Relaxed structures from a DFT study of these cases:
- an O vacancy with added 2 H near the interface of SiO2 on the polar faces of 4H-SiC
- an O vacancy near the interface of SiO2 on the polar faces of 4H-SiC

They can include metastable forms and reference structures, such as a clean host or a free molecule. Learned potentials proposed many of the starting structures, and made any amorphous part.

A periodic cell (C91H10O62Si120, charge +3, net moment 1 μB), relaxed in HSE06:
283
Lattice="11.0972 0 0 -0.4268 11.089 0 -0.8096 0.6209 25.9901" pbc="T T T"
C 4.059 4.632 0.516
C 3.172 7.621 0.639
C 7.967 1.04 0.744
C 4.927 1.639 0.675
C 0.973 5.297 0.738
C 6.155 6.857 0.714
C 8.262 9.036 0.69
C 10.851 0.11 0.781
C 1.888 2.378 0.777
C 10.016 3.05 0.808
C 7.035 3.887 0.79
C 9.185 6.065 0.818
C 0.181 8.286 0.815
C 5.31 9.817 0.788
C 2.321 10.554 0.77
Si 2.753 5.85 1.184
Si 3.623 2.9 1.253
Si 5.739 5.125 1.303
Si 7.854 7.321 1.348
Si 4.88 8.084 1.341
Si 7.035 10.325 1.288
Si 1.461 0.658 1.389
Si 6.601 2.174 1.359
Si 0.609 3.576 1.401
Si 8.739 4.317 1.405
Si -0.225 6.58 1.447
Si 1.895 8.813 1.351
Si 9.977 9.496 1.378
Si 4.035 11.039 1.371
Si 9.634 1.362 1.514
C 2.754 5.838 3.139
C 6.6 2.147 3.248
C 3.623 2.897 3.178
C 5.732 5.106 3.206
C 7.879 7.315 3.237
C 4.883 8.067 3.227
C 1.908 8.798 3.24
C 7.038 10.307 3.206
C 4.04 11.03 3.25
C 1.472 0.663 3.269
C 9.605 1.385 3.349
C 0.622 3.605 3.279
C 8.739 4.352 3.279
C -0.219 6.565 3.302
C 9.998 9.515 3.264
Si 5.316 3.383 3.845
Si 2.342 4.121 3.828
Si 4.454 6.334 3.826
Si 6.598 8.564 3.837
Si 6.175 0.427 3.864
Si 3.189 1.173 3.853
Si 0.215 1.891 3.925
Si 8.302 2.629 3.898
Si 10.447 4.838 3.9
Si 7.442 5.59 3.857
Si 1.498 7.066 3.854
Si 9.583 7.797 3.887
Si 3.61 9.301 3.862
Si 0.621 10.019 3.873
Si 8.731 10.748 3.903
C 2.343 4.116 5.747
C 4.463 6.332 5.738
C 6.6 8.556 5.745
C 6.177 0.417 5.764
C 3.191 1.165 5.758
C 0.207 1.89 5.805
C 8.303 2.628 5.788
C 5.32 3.375 5.752
C 10.445 4.841 5.787
C 7.449 5.589 5.758
C 1.493 7.064 5.757
C 9.589 7.799 5.776
C 3.614 9.297 5.761
C 0.628 10.021 5.77
C 8.732 10.754 5.791
Si 1.491 0.658 6.383
Si 9.588 1.396 6.389
Si 6.592 2.14 6.382
Si 3.619 2.884 6.371
Si 0.638 3.619 6.385
Si 8.732 4.356 6.379
Si 5.741 5.1 6.364
Si 2.767 5.837 6.37
Si -0.219 6.57 6.372
Si 7.876 7.316 6.365
Si 4.891 8.06 6.356
Si 1.913 8.79 6.374
Si 10.02 9.524 6.382
Si 7.021 10.273 6.382
Si 4.044 11.02 6.375
C 1.494 0.657 8.28
C 9.59 1.397 8.284
C 6.594 2.137 8.288
C 3.623 2.874 8.277
C 0.638 3.615 8.285
C 8.736 4.352 8.276
C 5.744 5.096 8.27
C 2.765 5.834 8.273
C -0.221 6.569 8.269
C 7.878 7.316 8.261
C 4.893 8.059 8.258
C 1.914 8.788 8.275
C 10.025 9.528 8.272
C 7.021 10.275 8.28
C 4.045 11.016 8.284
Si 7.881 0.91 8.896
Si 4.893 1.644 8.92
Si 1.923 2.384 8.89
Si 10.023 3.121 8.885
Si 7.026 3.861 8.881
Si 4.035 4.598 8.887
Si 1.06 5.341 8.89
Si 9.162 6.082 8.867
Si 6.166 6.83 8.871
Si 3.196 7.559 8.89
Si 0.206 8.29 8.881
Si 8.31 9.045 8.868
Si 5.316 9.777 8.897
Si 2.344 10.512 8.891
Si -0.645 11.255 8.876
C 7.888 0.913 10.811
C 1.933 2.382 10.799
C 10.029 3.114 10.806
C 7.03 3.859 10.792
C 4.031 4.597 10.795
C 1.058 5.334 10.802
C 9.155 6.075 10.771
C 6.162 6.834 10.769
C 3.198 7.559 10.806
C 0.206 8.278 10.784
C 8.313 9.052 10.758
C 5.317 9.777 10.816
C 2.346 10.509 10.796
C -0.637 11.253 10.773
C 4.896 1.641 10.874
Si 8.742 4.35 11.348
Si 5.741 5.106 11.348
Si 7.872 7.332 11.339
Si 1.496 0.656 11.368
Si 9.61 1.376 11.389
Si 6.618 2.141 11.434
Si 0.652 3.601 11.388
Si 2.764 5.839 11.412
Si -0.238 6.552 11.38
Si 4.897 8.057 11.437
Si 1.91 8.786 11.392
Si 10.027 9.524 11.353
Si 7.029 10.271 11.392
Si 3.617 2.894 11.454
Si 4.039 10.984 11.456
C 5.719 5.114 13.206
C 7.87 7.365 13.203
C 10.036 9.519 13.232
C 1.502 0.659 13.26
C 9.633 1.361 13.322
C 0.653 3.577 13.299
C 8.652 4.42 13.284
C 2.756 5.858 13.324
C -0.267 6.524 13.309
C 1.888 8.788 13.28
C 7.035 10.28 13.282
C 6.631 2.158 13.401
C 4.902 8.061 13.397
C 4.021 10.963 13.432
C 3.618 2.914 13.456
Si 8.388 2.614 13.835
Si 10.454 4.773 13.804
Si 7.37 5.699 13.797
Si 9.575 7.799 13.821
Si 0.624 10.018 13.841
Si 3.184 1.149 13.867
Si 0.239 1.859 13.918
Si 5.376 3.44 13.937
Si 4.483 6.314 13.891
Si 1.434 7.08 13.884
Si 6.637 8.57 13.926
Si 8.751 10.716 13.873
Si 6.194 0.395 13.951
Si 2.284 4.187 13.991
Si 3.548 9.195 14.038
C 9.192 3.932 14.855
H 7.341 5.763 15.276
H 1.278 7.15 15.331
O 4.66 6.142 15.53
O 9.489 7.913 15.452
O 0.664 10.198 15.5
O 8.753 10.502 15.51
O 2.925 1.042 15.623
O 0.415 1.675 15.592
O 5.571 3.664 15.564
O 1.949 4.452 15.605
H 8.645 4.47 15.621
O 6.954 8.602 15.561
O 3.318 8.92 15.671
Si 8.46 9.003 16.091
Si 1.38 0.516 16.213
H 3.629 1.312 16.294
Si 5.145 4.927 16.484
H 10.252 1.95 16.949
Si 2.349 5.085 17.052
O 2.366 6.698 17.091
Si 3.011 8.189 17.103
O 3.83 4.464 17.344
O 4.636 1.64 17.433
O 7.206 1.72 17.595
O 9.856 1.558 17.734
O 6.178 5.316 17.654
O 8.711 8.97 17.66
O 4.438 8.031 17.845
O 5.749 10.315 17.771
O 1.168 11.508 17.789
Si 5.981 0.787 17.949
O 2.053 9.106 18.042
O 1.465 4.516 18.275
Si 8.561 2.177 18.426
O 8.656 3.792 18.5
Si 5.484 8.924 18.646
O 8.916 6.494 18.71
Si 4.366 2.395 18.909
Si 8.392 8.013 18.919
Si 1.46 10.333 18.914
O 6.768 8.053 18.998
O 2.867 2.551 19.347
Si 5.813 5.092 19.25
O 5.364 3.517 19.38
O 5.241 0.992 19.547
Si 8.651 5.092 19.491
Si 1.779 3.74 19.669
H 4.755 5.964 19.744
O 0.108 10.058 19.709
O 8.273 1.435 19.819
O 4.861 9.463 20.031
O 2.599 10.815 19.995
O 7.161 5.221 20.114
O 0.431 3.042 20.181
O 9.035 8.669 20.222
Si 4.127 10.796 20.502
O 9.727 4.882 20.657
O 2.397 4.684 20.835
Si -0.998 9.707 20.857
Si -0.549 3.661 21.339
Si 8.735 1.196 21.354
O 9.29 11.005 21.37
O 1.057 6.725 21.747
O 9.54 2.515 21.792
O 4.519 11.121 21.99
O -0.249 9 22.083
O 7.377 1.046 22.218
Si 1.666 5.288 22.179
O 0.424 4.261 22.485
Si 0.198 7.627 22.79
Si 6.081 0.56 23.071
O 9.982 6.772 23.223
O 2.564 5.531 23.484
O 5.264 1.605 23.935
O 8.853 4.448 24.122
O 1.157 7.914 24.055
O 6.121 10.567 24.138
O 4.063 3.695 24.224
O 9.792 2.036 24.34
O 5.082 5.978 24.329
O 3.944 8.176 24.276
O 6.687 8.221 24.307
O 2.392 10.108 24.335
O 8.675 10.414 24.339
O 2.636 1.56 24.375
O -0.003 11.22 24.355
Si 9.6 5.866 24.504
Si 3.679 5.178 24.623
Si 4.058 2.217 24.798
Si 5.323 7.5 24.841
Si 2.453 8.557 24.784
Si 7.292 9.674 24.818
Si 1.5 11.305 24.919
Si 9.636 11.628 24.914
Si 8.82 3.115 25.077
O -0.085 5.666 25.314
O 7.486 2.106 25.356
O 8.559 6.748 25.377
H 0.999 3.012 25.673
H 6.263 4.499 25.685
H -0.646 8.856 25.711
H 4.474 10.447 25.685

A periodic cell (C91H10O62Si120, charge +2), relaxed in HSE06:
283
Lattice="11.0972 0 0 -0.4268 11.089 0 -0.8096 0.6209 25.9901" pbc="T T T"
C 4.048 4.635 0.516
C 3.158 7.628 0.642
C 4.93 1.635 0.672
C 0.961 5.303 0.747
C 6.144 6.864 0.722
C 8.258 9.042 0.71
C 10.841 0.122 0.787
C 7.955 1.05 0.76
C 1.879 2.386 0.788
C 10.005 3.056 0.816
C 7.025 3.895 0.804
C 9.177 6.074 0.825
C 0.173 8.295 0.828
C 5.301 9.821 0.801
C 2.31 10.566 0.782
Si 2.744 5.855 1.188
Si 3.621 2.901 1.252
Si 5.726 5.132 1.309
Si 4.867 8.089 1.348
Si 7.026 10.332 1.297
Si 1.451 0.667 1.401
Si 6.591 2.181 1.375
Si 0.598 3.583 1.41
Si 8.73 4.326 1.413
Si 7.844 7.328 1.359
Si 1.887 8.823 1.36
Si 9.969 9.507 1.39
Si 4.028 11.046 1.381
Si 9.625 1.371 1.524
Si -0.234 6.589 1.457
C 2.746 5.848 3.149
C 3.617 2.904 3.185
C 5.722 5.116 3.217
C 4.873 8.077 3.238
C 7.029 10.318 3.22
C 1.462 0.674 3.284
C 6.591 2.158 3.265
C 0.612 3.615 3.291
C 8.73 4.364 3.291
C -0.228 6.576 3.314
C 7.87 7.325 3.251
C 1.9 8.809 3.252
C 9.99 9.528 3.279
C 4.032 11.041 3.263
C 9.596 1.396 3.362
Si 2.335 4.13 3.838
Si 4.445 6.345 3.839
Si 6.167 0.438 3.881
Si 3.181 1.184 3.867
Si 0.205 1.901 3.94
Si 8.293 2.641 3.914
Si 5.306 3.394 3.86
Si 10.439 4.849 3.914
Si 7.432 5.601 3.871
Si 1.491 7.077 3.866
Si 9.575 7.809 3.901
Si 6.588 8.576 3.851
Si 3.602 9.312 3.877
Si 0.613 10.03 3.889
Si 8.721 10.759 3.919
C 6.169 0.431 5.782
C 3.183 1.178 5.773
C 0.198 1.902 5.822
C 8.295 2.642 5.805
C 5.312 3.389 5.769
C 2.336 4.128 5.76
C 10.437 4.854 5.802
C 7.441 5.603 5.775
C 4.456 6.346 5.754
C 1.486 7.078 5.771
C 9.581 7.814 5.791
C 6.592 8.571 5.761
C 3.606 9.311 5.777
C 0.619 10.034 5.787
C 8.723 10.768 5.808
Si 1.483 0.671 6.405
Si 9.579 1.409 6.412
Si 6.584 2.154 6.404
Si 3.612 2.896 6.391
Si 0.631 3.631 6.402
Si 8.723 4.37 6.399
Si 5.733 5.113 6.384
Si 2.76 5.85 6.387
Si -0.227 6.584 6.389
Si 7.868 7.332 6.384
Si 4.884 8.075 6.376
Si 1.905 8.806 6.394
Si 10.01 9.539 6.403
Si 7.013 10.288 6.405
Si 4.036 11.035 6.397
C 1.487 0.673 8.3
C 9.58 1.413 8.306
C 6.587 2.151 8.311
C 3.617 2.889 8.296
C 0.631 3.63 8.301
C 8.728 4.367 8.295
C 5.738 5.111 8.29
C 2.758 5.85 8.287
C -0.228 6.585 8.284
C 7.871 7.336 8.281
C 4.886 8.078 8.278
C 1.907 8.807 8.294
C 10.014 9.545 8.293
C 7.012 10.294 8.303
C 4.039 11.034 8.305
Si 7.872 0.926 8.93
Si 1.917 2.4 8.914
Si 10.017 3.137 8.91
Si 7.019 3.874 8.91
Si 4.028 4.613 8.909
Si 1.054 5.356 8.908
Si 9.155 6.098 8.886
Si 6.159 6.847 8.891
Si 3.189 7.575 8.91
Si 0.198 8.309 8.901
Si 8.298 9.067 8.9
Si 5.309 9.798 8.928
Si 2.341 10.531 8.921
Si -0.652 11.273 8.902
Si 4.887 1.661 8.953
C 7.88 0.933 10.849
C 1.928 2.401 10.818
C 10.023 3.131 10.829
C 7.025 3.869 10.822
C 4.024 4.612 10.812
C 1.053 5.35 10.815
C 9.148 6.094 10.786
C 6.155 6.853 10.784
C 3.192 7.579 10.821
C 0.197 8.3 10.8
C 8.297 9.081 10.795
C 5.31 9.803 10.848
C 2.348 10.533 10.826
C -0.642 11.274 10.795
C 4.891 1.66 10.906
Si 1.493 0.677 11.402
Si 9.606 1.395 11.427
Si 0.648 3.617 11.413
Si 8.737 4.369 11.377
Si 5.733 5.122 11.366
Si 2.758 5.857 11.429
Si -0.243 6.57 11.394
Si 7.865 7.351 11.358
Si 1.904 8.808 11.412
Si 10.02 9.548 11.381
Si 6.61 2.154 11.49
Si 3.609 2.911 11.493
Si 4.892 8.08 11.458
Si 7.011 10.301 11.455
Si 4.038 11.01 11.517
C 5.713 5.135 13.216
C 7.866 7.383 13.215
C 1.498 0.68 13.274
C 0.65 3.591 13.318
C 8.646 4.438 13.302
C 2.75 5.879 13.334
C -0.268 6.541 13.311
C 1.881 8.812 13.289
C 10.03 9.541 13.255
C 9.629 1.381 13.36
C 4.899 8.089 13.403
C 7.007 10.321 13.367
C 6.621 2.169 13.473
C 3.609 2.932 13.477
C 4.028 10.997 13.498
Si 10.459 4.792 13.822
Si 7.363 5.717 13.813
Si 9.577 7.814 13.825
Si 8.387 2.638 13.879
Si 4.478 6.344 13.891
Si 1.431 7.103 13.895
Si 0.623 10.047 13.873
Si 8.748 10.734 13.913
Si 3.163 1.169 13.972
Si 0.244 1.87 13.963
Si 5.359 3.469 13.964
Si 2.282 4.206 14.013
Si 6.636 8.582 13.954
Si 6.17 0.431 14.135
Si 3.539 9.223 14.053
C 9.198 3.968 14.876
H 7.336 5.782 15.288
H 1.261 7.171 15.338
O 4.682 6.204 15.515
O 9.514 7.909 15.452
O 0.67 10.223 15.519
O 8.748 10.503 15.547
O 2.942 1.078 15.649
O 0.423 1.676 15.624
O 5.552 3.707 15.584
O 1.936 4.479 15.613
H 8.653 4.503 15.645
O 6.984 8.581 15.58
O 3.303 8.946 15.667
Si 8.493 8.989 16.114
Si 1.468 0.545 16.229
Si 5.151 5 16.489
Si 6.242 0.607 16.714
H 3.991 1.393 16.719
H 10.338 1.818 17.008
Si 2.348 5.117 17.061
O 2.345 6.727 17.07
Si 3.013 8.205 17.105
O 7.366 1.658 17.178
O 3.842 4.564 17.333
O 4.777 1.448 17.362
O 6.209 5.409 17.621
O 5.865 10.317 17.561
O 8.784 8.941 17.67
O 9.926 1.498 17.818
O 4.464 8.063 17.781
O 1.203 11.495 17.817
O 2.039 9.089 18.038
Si 8.515 2.098 18.273
O 8.6 3.727 18.328
O 1.476 4.531 18.282
Si 5.533 9.01 18.512
O 8.905 6.424 18.604
Si 4.557 2.2 18.935
Si 8.39 7.94 18.879
O 6.777 8.075 18.911
Si 1.44 10.297 18.934
O 5.578 3.391 19.098
O 3.028 2.599 19.152
Si 5.88 4.99 19.188
Si 8.68 4.995 19.354
Si 1.889 3.671 19.607
O 0.04 9.997 19.646
O 8.127 1.424 19.683
H 4.781 5.742 19.782
O 5.051 1.045 19.893
O 4.886 9.53 19.878
O 0.578 2.898 20.136
O 7.225 5.141 20.061
O 2.517 10.664 20.101
O 9.05 8.498 20.221
O 9.816 4.732 20.453
Si 4.085 10.752 20.534
O 2.433 4.614 20.825
Si 10.053 9.628 20.797
Si 8.636 1.128 21.197
Si -0.499 3.52 21.201
O 9.159 10.903 21.227
O 9.547 2.394 21.639
O 1.054 6.663 21.742
O -0.263 8.973 22.048
O 7.318 0.974 22.135
Si 1.647 5.205 22.141
O 4.513 10.798 22.077
O 0.394 4.176 22.395
Si 0.202 7.603 22.756
Si 5.616 11.55 23.021
O 9.986 6.758 23.22
O 2.52 5.426 23.482
O 5.21 1.552 23.838
O 1.166 7.907 24.023
O 8.823 4.463 24.139
O 6.154 10.62 24.206
O 9.738 2.039 24.329
O 4.15 3.697 24.258
O 5.045 6.006 24.32
O 3.934 8.211 24.29
O 6.674 8.236 24.32
O 2.623 1.593 24.396
O 2.363 10.125 24.352
O 8.697 10.392 24.359
O -0.011 11.264 24.359
Si 9.59 5.872 24.506
Si 3.666 5.163 24.612
Si 4.082 2.2 24.775
Si 5.304 7.519 24.844
Si 2.434 8.571 24.778
Si 7.299 9.68 24.837
Si 1.488 11.333 24.928
Si 9.619 11.641 24.911
Si 8.786 3.123 25.08
O -0.098 5.668 25.325
O 7.44 2.137 25.373
O 8.562 6.769 25.385
H 0.987 3.017 25.684
H 6.246 4.501 25.699
H -0.657 8.868 25.724
H 4.467 10.455 25.698

A periodic cell (C91H10O62Si120, charge +1, net moment 1 μB), relaxed in HSE06:
283
Lattice="11.0972 0 0 -0.4268 11.089 0 -0.8096 0.6209 25.9901" pbc="T T T"
C 4.064 4.627 0.501
C 4.939 1.628 0.646
C 3.176 7.622 0.631
C 7.97 1.042 0.729
C 0.975 5.296 0.722
C 6.161 6.857 0.701
C 8.282 9.021 0.708
C 10.856 0.108 0.768
C 1.893 2.376 0.763
C 10.021 3.046 0.789
C 7.039 3.885 0.778
C 9.188 6.061 0.814
C 0.19 8.284 0.809
C 5.312 9.811 0.784
C 2.323 10.556 0.764
Si 3.634 2.892 1.233
Si 2.758 5.847 1.167
Si 6.603 2.17 1.348
Si 5.742 5.123 1.289
Si 4.884 8.081 1.333
Si 1.902 8.814 1.346
Si 7.042 10.321 1.269
Si 1.465 0.657 1.382
Si 0.614 3.574 1.384
Si 8.743 4.312 1.392
Si -0.219 6.579 1.438
Si 7.859 7.314 1.352
Si 9.99 9.493 1.379
Si 4.041 11.038 1.361
Si 9.64 1.36 1.497
C 2.761 5.837 3.12
C 6.604 2.145 3.234
C 3.631 2.892 3.159
C 5.737 5.105 3.191
C 7.885 7.313 3.233
C 4.889 8.066 3.215
C 1.916 8.8 3.232
C 7.045 10.307 3.188
C 4.045 11.031 3.239
C 1.479 0.662 3.26
C 9.612 1.382 3.331
C 0.63 3.604 3.261
C 8.746 4.35 3.263
C -0.211 6.566 3.29
C 10.011 9.515 3.259
Si 3.196 1.174 3.849
Si 5.32 3.381 3.835
Si 2.353 4.12 3.813
Si 7.447 5.588 3.846
Si 4.459 6.335 3.815
Si 1.509 7.066 3.844
Si 6.603 8.566 3.828
Si 6.182 0.423 3.853
Si 0.222 1.89 3.914
Si 8.309 2.627 3.883
Si 10.456 4.838 3.886
Si 9.593 7.798 3.881
Si 3.618 9.302 3.858
Si 0.631 10.02 3.874
Si 8.737 10.745 3.891
C 6.185 0.411 5.747
C 5.327 3.375 5.736
C 2.359 4.12 5.726
C 7.456 5.588 5.738
C 4.468 6.337 5.72
C 1.509 7.067 5.741
C 6.605 8.56 5.728
C 3.2 1.168 5.753
C 0.216 1.891 5.788
C 8.311 2.625 5.765
C 10.458 4.843 5.765
C 9.6 7.801 5.764
C 3.623 9.298 5.753
C 0.638 10.024 5.768
C 8.739 10.748 5.772
Si 5.744 5.105 6.347
Si 7.879 7.32 6.346
Si 1.498 0.663 6.39
Si 9.595 1.389 6.371
Si 6.6 2.132 6.364
Si 3.629 2.887 6.374
Si 0.657 3.623 6.367
Si 8.743 4.355 6.359
Si 2.779 5.838 6.37
Si -0.2 6.572 6.358
Si 4.9 8.061 6.356
Si 1.924 8.792 6.376
Si 10.028 9.526 6.383
Si 7.03 10.272 6.381
Si 4.052 11.021 6.377
C 9.597 1.386 8.246
C 6.599 2.123 8.249
C 0.665 3.624 8.248
C 8.75 4.353 8.241
C 5.744 5.107 8.234
C -0.192 6.577 8.238
C 7.88 7.324 8.224
C 1.5 0.666 8.283
C 3.633 2.881 8.277
C 2.779 5.837 8.271
C 4.906 8.059 8.256
C 1.928 8.793 8.27
C 10.035 9.53 8.268
C 7.035 10.274 8.277
C 4.054 11.017 8.277
Si 10.06 3.102 8.83
Si 7.011 3.854 8.82
Si 9.182 6.11 8.809
Si 7.894 0.916 8.893
Si 4.902 1.647 8.926
Si 1.93 2.397 8.909
Si 4.053 4.603 8.904
Si 1.073 5.341 8.895
Si 6.183 6.825 8.871
Si 3.208 7.561 8.899
Si 0.221 8.296 8.884
Si 8.322 9.036 8.873
Si 5.326 9.78 8.901
Si 2.352 10.518 8.901
Si -0.642 11.262 8.889
C 10.074 3.092 10.693
C 7.004 3.845 10.673
C 9.185 6.115 10.664
C 7.902 0.922 10.806
C 1.93 2.405 10.819
C 4.06 4.604 10.816
C 1.075 5.338 10.808
C 6.187 6.824 10.777
C 3.213 7.562 10.811
C 0.222 8.289 10.78
C 8.33 9.03 10.765
C 5.332 9.779 10.811
C 2.352 10.52 10.794
C -0.643 11.269 10.786
C 4.901 1.647 10.863
Si 8.753 4.348 11.075
Si 1.498 0.672 11.392
Si 9.612 1.425 11.423
Si 6.626 2.161 11.433
Si 0.625 3.616 11.436
Si 5.792 5.084 11.376
Si 2.787 5.838 11.438
Si -0.232 6.556 11.376
Si 7.905 7.293 11.358
Si 4.918 8.056 11.431
Si 1.923 8.797 11.405
Si 10.043 9.535 11.366
Si 7.057 10.27 11.374
Si 3.621 2.897 11.488
Si 4.048 10.997 11.47
C 8.761 4.336 12.802
C 10.052 9.548 13.247
C 1.503 0.674 13.255
C 5.84 5.074 13.265
C 2.807 5.857 13.349
C -0.263 6.526 13.284
C 7.924 7.261 13.291
C 1.906 8.793 13.288
C 7.092 10.243 13.253
C 9.609 1.451 13.401
C 6.65 2.183 13.373
C 0.583 3.622 13.387
C 4.938 8.052 13.396
C 4.044 10.973 13.41
C 3.601 2.918 13.458
Si 10.218 4.784 13.828
Si 7.657 5.415 13.786
Si 9.627 7.809 13.811
Si 6.682 8.526 13.832
Si 6.242 0.398 13.874
Si 8.384 2.876 13.857
Si 4.575 6.286 13.916
Si 1.444 7.068 13.881
Si 0.651 10.047 13.871
Si 8.777 10.778 13.872
Si 3.182 1.147 13.96
Si 0.249 1.873 13.973
Si 5.364 3.408 13.958
Si 2.258 4.194 14.026
Si 3.574 9.216 14.031
C 8.748 4.396 15.123
H 1.272 7.153 15.326
O 4.819 6.17 15.55
O 9.532 7.93 15.458
O 0.674 10.218 15.52
O 8.776 10.546 15.525
O 2.964 1.023 15.596
O 0.436 1.663 15.637
O 5.503 3.626 15.596
O 1.966 4.498 15.633
O 7.004 8.661 15.626
O 3.388 8.948 15.664
H 5.539 0.941 15.837
Si 8.655 9.072 16.144
H 6.399 9.292 16.102
Si 1.528 0.553 16.215
H 8.733 4.436 16.208
Si 5.153 4.906 16.524
H 10.32 1.856 17.057
Si 2.362 5.147 17.07
O 2.448 6.761 17.057
Si 3.035 8.264 17.117
Si 6.021 0.877 17.21
O 7.322 1.81 17.351
O 3.831 4.56 17.382
O 5.958 10.35 17.443
O 6.205 5.275 17.686
O 8.819 9.004 17.705
O 1.203 11.506 17.818
O 9.904 1.596 17.887
O 4.442 8.243 17.914
O 1.984 9.097 18.015
O 4.816 1.365 18.151
O 1.43 4.656 18.293
Si 8.514 2.197 18.392
O 8.604 3.815 18.561
Si 5.546 9.203 18.568
O 8.862 6.53 18.711
Si 8.373 8.053 18.95
Si 1.454 10.324 18.932
O 6.765 8.23 18.96
O 2.841 2.67 19.286
Si 5.772 5.114 19.282
Si 4.399 2.311 19.4
O 5.34 3.584 19.54
Si 8.591 5.132 19.513
Si 1.755 3.794 19.64
H 4.736 6.058 19.687
O 0.053 10.053 19.674
O 8.114 1.445 19.768
O 5.041 10.008 19.834
O 2.535 10.594 20.131
O 0.385 3.111 20.153
O 7.118 5.329 20.15
O 9.016 8.651 20.278
O 4.653 1.386 20.687
O 9.67 4.935 20.685
Si 4.025 10.874 20.735
Si 10.078 9.735 20.842
O 2.348 4.71 20.858
Si 8.627 1.187 21.281
Si -0.618 3.673 21.305
O 9.245 11.036 21.312
O 9.441 2.52 21.72
O 1.03 6.737 21.78
O -0.263 9.047 22.09
O 7.309 0.917 22.192
Si 1.605 5.276 22.189
O 4.551 10.561 22.232
O 0.346 4.261 22.484
Si 0.175 7.668 22.788
Si 5.609 11.486 23.078
O 9.956 6.818 23.233
O 2.515 5.48 23.508
O 5.183 1.521 23.824
O 8.839 4.459 24.115
O 1.137 7.945 24.061
O 4.13 3.693 24.223
O 9.753 2.022 24.32
O 5.065 5.994 24.305
O 3.933 8.185 24.277
O 6.674 8.245 24.287
O 2.393 10.128 24.343
O 8.718 10.365 24.347
O 6.18 10.653 24.319
O 0.001 11.241 24.342
O 2.607 1.596 24.381
Si 9.587 5.879 24.49
Si 3.677 5.165 24.603
Si 4.071 2.199 24.751
Si 5.316 7.512 24.825
Si 2.445 8.574 24.777
Si 7.325 9.661 24.848
Si 1.498 11.325 24.915
Si 9.634 11.622 24.897
Si 8.8 3.117 25.056
O 7.445 2.144 25.343
O -0.098 5.673 25.3
O 8.544 6.755 25.372
H 1.002 3.004 25.659
H 6.261 4.494 25.674
H -0.637 8.861 25.705
H 4.471 10.443 25.683
